Relaxed structures: CdTe/Zn0.1875Cd0.8125Te on Cd0.5625Mg0.4375Te(001)

Each layer is strained to the substrate's lattice, and an alloy is one quasirandom cell.

Bulk CdTe, strained in its (001) plane (CdTe), relaxed in r2SCAN+rVV10:
{"group": "I-4m2", "cell": {"a": 4.593, "c": 6.572}, "sites": [["Cd", "2a", 0, 0, 0], ["Te", "2d", 0, 0.5, 0.75]]}

Bulk Zn0.1875Cd0.8125Te, strained in its (001) plane (Zn0.1875Cd0.8125Te), relaxed in r2SCAN+rVV10:
{"group": "Pmm2", "cell": {"a": 9.185, "b": 9.185, "c": 12.754}, "sites": [["Cd", "1a", 0, 0, 0.0621], ["Cd", "1c", 0.5, 0, 0.0616], ["Cd", "1c", 0.5, 0, 0.5634], ["Cd", "1d", 0.5, 0.5, 0.0626], ["Cd", "1d", 0.5, 0.5, 0.5628], ["Cd", "4i", 0.2424, 0.2529, 0.3149], ["Cd", "4i", 0.2435, 0.2518, 0.8101], ["Te", "2e", 0.2375, 0, 0.6823], ["Te", "2e", 0.2492, 0, 0.1897], ["Te", "2f", 0.2377, 0.5, 0.1824], ["Te", "2f", 0.2383, 0.5, 0.6799], ["Te", "2g", 0, 0.2499, 0.452], ["Te", "2g", 0, 0.2618, 0.945], ["Te", "2h", 0.5, 0.2502, 0.9327], ["Te", "2h", 0.5, 0.2508, 0.4354], ["Zn", "1a", 0, 0, 0.5632], ["Zn", "1b", 0, 0.5, 0.0635], ["Zn", "1b", 0, 0.5, 0.5621]]}

A superlattice of the two layers (44 Cd, 48 Te and 4 Zn atoms), relaxed in r2SCAN:
96
Lattice="9.1853 0 0 0 9.1853 0 0 0 38.8473" pbc="T T T"
Cd 4.593 4.593 0.836
Cd 0 0 0.895
Cd 4.593 0 0.879
Cd 0 4.593 0.883
Te 2.301 0 2.522
Te 6.884 0 2.522
Te 2.309 4.593 2.502
Te 6.876 4.593 2.502
Cd 2.3 2.302 4.152
Cd 6.885 2.302 4.152
Cd 2.3 6.884 4.152
Cd 6.885 6.884 4.152
Te 0 2.298 5.787
Te 4.593 2.297 5.796
Te 0 6.887 5.787
Te 4.593 6.888 5.796
Cd 0 0 7.428
Cd 4.593 0 7.435
Cd 0 4.593 7.428
Cd 4.593 4.593 7.434
Te 2.295 0 9.073
Te 6.89 0 9.073
Te 2.295 4.593 9.069
Te 6.89 4.593 9.069
Cd 2.298 2.299 10.711
Cd 6.887 2.299 10.711
Cd 2.298 6.886 10.711
Cd 6.887 6.886 10.711
Te 0 2.302 12.347
Te 0 6.884 12.347
Te 4.593 2.31 12.357
Te 4.593 6.876 12.357
Cd 0 0 13.976
Cd 4.593 0 13.976
Cd 0 4.593 13.995
Cd 4.593 4.593 14.025
Te 2.296 0 15.609
Te 6.889 0 15.609
Te 2.28 4.593 15.659
Te 6.905 4.593 15.659
Cd 2.272 2.275 17.275
Cd 6.914 2.275 17.276
Cd 2.272 6.911 17.275
Cd 6.914 6.911 17.275
Te 4.593 2.294 18.882
Te 4.593 6.891 18.882
Te 0 2.18 18.953
Te 0 7.005 18.953
Cd 0 4.593 20.447
Zn 0 0 20.486
Cd 4.593 0 20.523
Cd 4.593 4.593 20.513
Te 2.169 0 22.02
Te 7.016 0 22.02
Te 2.269 4.593 22.11
Te 6.916 4.593 22.11
Cd 2.216 2.272 23.707
Cd 6.97 2.272 23.707
Cd 2.216 6.914 23.707
Cd 6.97 6.914 23.707
Te 4.593 2.289 25.232
Te 4.593 6.897 25.232
Te 0 2.298 25.461
Te 0 6.887 25.461
Zn 0 0 26.858
Cd 4.593 0 26.86
Zn 0 4.593 26.88
Cd 4.593 4.593 26.864
Te 2.188 0 28.355
Te 6.997 0 28.355
Te 2.184 4.593 28.388
Te 7.002 4.593 28.388
Cd 2.228 2.279 30.015
Cd 6.958 2.279 30.015
Cd 2.228 6.906 30.015
Cd 6.958 6.906 30.015
Te 4.593 2.295 31.559
Te 4.593 6.89 31.559
Te 0 2.19 31.748
Te 0 6.996 31.748
Cd 4.593 0 33.205
Cd 0 4.593 33.248
Cd 4.593 4.593 33.196
Zn 0 0 33.26
Te 2.205 0 34.75
Te 6.98 0 34.75
Te 2.312 4.593 34.852
Te 6.873 4.593 34.852
Cd 2.282 2.265 36.44
Cd 6.904 2.265 36.44
Cd 2.282 6.921 36.44
Cd 6.904 6.921 36.44
Te 0 2.291 38.096
Te 4.593 2.275 38.062
Te 0 6.895 38.096
Te 4.593 6.91 38.062
